Relaxed crystal structures

TiPt6Ga (P4/mmm), relaxed in r2SCAN:
{"group": "P4/mmm", "cell": {"a": 3.916, "c": 7.82}, "sites": [["Ti", "1a", 0, 0, 0], ["Pt", "1c", 0.5, 0.5, 0], ["Pt", "1d", 0.5, 0.5, 0.5], ["Pt", "4i", 0, 0.5, 0.2456], ["Ga", "1b", 0, 0, 0.5]]}

TiPt6Ga (P4/mmm), relaxed in BEEF-vdW:
{"group": "P4/mmm", "cell": {"a": 3.969, "c": 7.931}, "sites": [["Ti", "1a", 0, 0, 0], ["Pt", "1c", 0.5, 0.5, 0], ["Pt", "1d", 0.5, 0.5, 0.5], ["Pt", "4i", 0, 0.5, 0.2441], ["Ga", "1b", 0, 0, 0.5]]}
